Relaxed crystal structures

GaSCl (P-3m1), relaxed in optB86b-vdW:
{"group": "P-3m1", "cell": {"a": 3.649, "c": 12.358}, "sites": [["S", "2d", "1/3", "2/3", 0.1277], ["Ga", "2d", "1/3", "2/3", 0.7888], ["Cl", "2d", "1/3", "2/3", 0.617]]}

AlSCl (P-3m1), relaxed in optB86b-vdW:
{"group": "P-3m1", "cell": {"a": 3.626, "c": 12.329}, "sites": [["S", "2d", "1/3", "2/3", 0.1305], ["Al", "2d", "1/3", "2/3", 0.7885], ["Cl", "2d", "1/3", "2/3", 0.62]]}

BSCl (P-3m1), relaxed in optB86b-vdW:
{"group": "P-3m1", "cell": {"a": 3.164, "c": 11.53}, "sites": [["S", "2d", "1/3", "2/3", 0.1453], ["B", "2d", "1/3", "2/3", 0.7817], ["Cl", "2d", "1/3", "2/3", 0.629]]}

BSF (P-3m1), relaxed in optB86b-vdW:
{"group": "P-3m1", "cell": {"a": 3.09, "c": 10.111}, "sites": [["S", "2d", "1/3", "2/3", 0.1676], ["B", "2d", "1/3", "2/3", 0.748], ["F", "2d", "1/3", "2/3", 0.6156]]}

BSF (P63/m), relaxed in optB86b-vdW:
{"group": "P6_3/m", "cell": {"a": 7.811, "c": 6.796}, "sites": [["B", "6h", 0.5742, 0.726, 0.25], ["S", "6h", 0.0617, 0.6003, 0.25], ["F", "6h", 0.764, 0.7723, 0.25]]}

BSCl (P321), relaxed in optB86b-vdW:
{"group": "P321", "cell": {"a": 8.369, "c": 11.914}, "sites": [["B", "2d", "1/3", "2/3", 0.2223], ["B", "6g", 0.1902, 0.2384, 0.2213], ["B", "6g", 0.4764, 0.0956, 0.2217], ["Cl", "2d", "1/3", "2/3", 0.3701], ["Cl", "6g", 0.1895, 0.2389, 0.3689], ["Cl", "6g", 0.4766, 0.0959, 0.3695], ["S", "2d", "1/3", "2/3", 0.8495], ["S", "6g", 0.81, 0.7614, 0.1509], ["S", "6g", 0.5232, 0.9042, 0.1509]]}

BSCl (P-3m1), relaxed in r2SCAN+D4:
{"group": "P-3m1", "cell": {"a": 3.158, "c": 11.637}, "sites": [["S", "2d", "1/3", "2/3", 0.1485], ["B", "2d", "1/3", "2/3", 0.7801], ["Cl", "2d", "1/3", "2/3", 0.6296]]}

BSCl (P3m1), relaxed in optB86b-vdW:
{"group": "P3m1", "cell": {"a": 3.162, "c": 5.79}, "sites": [["B", "1a", 0, 0, 0], ["S", "1b", "1/3", "2/3", 0.1452], ["Cl", "1a", 0, 0, 0.6952]]}

BSCl (P63/m), relaxed in optB86b-vdW:
{"group": "P6_3/m", "cell": {"a": 8.833, "c": 6.492}, "sites": [["B", "6h", 0.5453, 0.7149, 0.25], ["S", "6h", 0.0964, 0.6128, 0.25], ["Cl", "6h", 0.7653, 0.7647, 0.25]]}

BSF (P3c1), relaxed in optB86b-vdW:
{"group": "P3c1", "cell": {"a": 8.147, "c": 10.421}, "sites": [["B", "2b", "1/3", "2/3", 0.25], ["B", "6d", 0.1901, 0.2389, 0.2505], ["B", "6d", 0.4769, 0.096, 0.2506], ["F", "2b", "1/3", "2/3", 0.1201], ["F", "6d", 0.1896, 0.2403, 0.1207], ["F", "6d", 0.4783, 0.0972, 0.1208], ["S", "2c", "2/3", "1/3", 0.3331], ["S", "6d", 0.8101, 0.7614, 0.3312], ["S", "6d", 0.5233, 0.9043, 0.332]]}

BSF (P3c1), relaxed in optB86b-vdW:
{"group": "P3c1", "cell": {"a": 11.103, "c": 10.417}, "sites": [["B", "2c", "2/3", "1/3", 0.25], ["B", "6d", 0.1278, 0.1798, 0.2507], ["B", "6d", 0.3587, 0.1027, 0.2496], ["B", "6d", 0.5905, 0.0262, 0.251], ["B", "6d", 0.2061, 0.4876, 0.2501], ["F", "2c", "2/3", "1/3", 0.1201], ["F", "6d", 0.1273, 0.1806, 0.1208], ["F", "6d", 0.358, 0.103, 0.1197], ["F", "6d", 0.592, 0.0273, 0.1212], ["F", "6d", 0.208, 0.4885, 0.1202], ["S", "2b", "1/3", "2/3", 0.3327], ["S", "6d", 0.8722, 0.8202, 0.3318], ["S", "6d", 0.6411, 0.8974, 0.3325], ["S", "6d", 0.4098, 0.9739, 0.33], ["S", "6d", 0.7941, 0.5125, 0.3321]]}

BSCl (Pnma), relaxed in optB86b-vdW:
{"group": "Pnma", "cell": {"a": 13.975, "b": 3.169, "c": 4.621}, "sites": [["B", "4c", 0.1932, 0.25, 0.0875], ["S", "4c", 0.3072, 0.25, 0.3284], ["Cl", "4c", 0.08, 0.25, 0.2737]]}
